Relaxed surfaces of CuGaSe2 (P-4m2)

Miller indices refer to the conventional cell with roughly a = 3.9 Å, c = 5.6 Å. A slab's termination, or an adsorbate's site, needn't be the most stable one. Unless it was free, the lattice is the bulk crystal's, which may come from another functional.

A (001) slab (6 Cu, 6 Ga and 12 Se atoms), relaxed in r2SCAN:
24
Lattice="5.5551 0 0 0 5.5551 0 0 0 31.0868" pbc="T T F"
Cu 0 0 8.159
Se 1.56 1.56 8.407
Se 3.996 3.996 8.407
Ga 2.778 0 9.877
Ga 0 2.778 9.877
Se 4.182 1.373 11.351
Se 1.373 4.182 11.351
Cu 0 0 12.748
Cu 2.778 2.778 12.689
Se 1.398 1.398 14.09
Se 4.157 4.157 14.09
Ga 2.778 0 15.543
Ga 0 2.778 15.543
Se 4.176 1.379 16.996
Se 1.379 4.176 16.996
Cu 2.778 2.778 18.339
Cu 0 0 18.397
Se 1.405 1.405 19.735
Se 4.151 4.151 19.735
Ga 2.778 0 21.209
Ga 0 2.778 21.209
Se 4.337 1.218 22.68
Se 1.218 4.337 22.68
Cu 2.778 2.778 22.928

A (001) slab (3 Cu, 3 Ga and 6 Se atoms), relaxed in r2SCAN with the first 6 atoms held:
12
Lattice="3.928 0 0 0 3.928 0 0 0 29.7154" pbc="T T F"
Se 1.964 0 11.348
Cu 0 0 12.719
Se 0 1.964 14.09
Ga 1.964 1.964 15.543
Se 1.964 0 16.996
Cu 0 0 18.368
Cu 0 0 7.338
Se 0 1.964 8.345
Ga 1.964 1.964 9.922
Se 0 1.964 19.7
Ga 1.964 1.964 21.234
Se 1.964 0 22.607

A (112) slab (7 Cu, 7 Ga and 14 Se atoms), relaxed in r2SCAN:
28
Lattice="5.5551 0 0 0 7.9227 0 0 0 26.0796" pbc="T T F"
Se 1.45 4.031 6.775
Se 1.307 0.079 7.056
Cu 2.367 5.977 7.641
Ga 2.406 2.122 7.676
Cu 0.294 4.053 8.857
Ga 0.003 0.014 9.088
Se 4.307 2.13 9.134
Se 4.23 5.914 9.072
Cu 2.823 2.097 11.017
Se 1.423 4.049 11.022
Se 1.446 0.125 11.078
Ga 2.839 6.034 11.079
Cu 0.068 0.133 13.04
Se 4.213 2.077 12.991
Ga 0.034 4.094 13.04
Se 4.213 6.111 13.089
Se 1.446 0.141 15.002
Ga 2.839 2.154 15.001
Se 1.423 4.139 15.058
Cu 2.823 6.091 15.063
Se 4.307 6.058 16.945
Ga 0.003 0.252 16.992
Se 4.23 2.274 17.008
Cu 0.294 4.136 17.223
Cu 2.367 2.211 18.438
Ga 2.406 6.067 18.404
Se 1.307 0.186 19.024
Se 1.45 4.158 19.305

A (113) slab (14 Cu, 14 Ga and 28 Se atoms), relaxed in r2SCAN with the first 22 atoms held:
56
Lattice="10.4431 0 0 -2.955 10.71 0 0 0 25.0501" pbc="T T F"
Se 7.491 0.626 10.543
Se 6.014 5.981 10.543
Ga 8.277 5.165 10.966
Ga 6.8 10.52 10.966
Se 0.836 1.671 11.39
Se -0.641 7.026 11.39
Cu 3.056 0.843 11.746
Cu 1.578 6.198 11.746
Se 4.536 2.692 12.102
Se 3.059 8.047 12.102
Ga 6.8 1.876 12.525
Ga 5.322 7.231 12.525
Se 8.324 3.737 12.948
Se 6.847 9.092 12.948
Cu 0.101 2.909 13.304
Cu -1.377 8.264 13.304
Se 1.581 4.758 13.66
Se 0.104 10.113 13.66
Ga 3.845 3.942 14.084
Ga 2.367 9.297 14.084
Se 6.847 0.448 14.507
Se 5.37 5.803 14.507
Se 1.637 2.215 7.398
Se -0.006 7.278 7.434
Cu 0.586 0.326 7.925
Se 3.745 8.342 7.878
Se 5.385 2.958 7.956
Ga 2.077 6.82 8.394
Ga 3.684 1.494 8.471
Se 8.972 4.092 8.913
Se 7.433 9.191 9.004
Cu 7.311 2.467 9.128
Cu 5.563 7.697 9.066
Ga -0.693 8.418 9.374
Ga 0.694 3.215 9.457
Se 2.407 4.945 9.873
Se 0.897 10.271 9.873
Cu 4.672 3.955 10.012
Cu 3.194 9.313 10.005
Cu 7.559 4.76 15.037
Cu 6.082 10.102 15.046
Se 0.04 1.398 15.164
Se -1.417 6.769 15.191
Ga 2.401 0.822 15.584
Ga 0.89 5.956 15.684
Cu 6.075 2.132 15.921
Cu 4.852 7.497 15.986
Se 2.489 7.81 16.04
Se 3.812 2.679 16.138
Ga -0.722 3.164 16.625
Ga -2.184 8.529 16.617
Se 7.489 3.532 17.087
Cu 1.044 9.102 17.136
Se 6.068 8.99 17.181
Se 0.828 4.617 17.613
Se -0.805 10.212 17.668
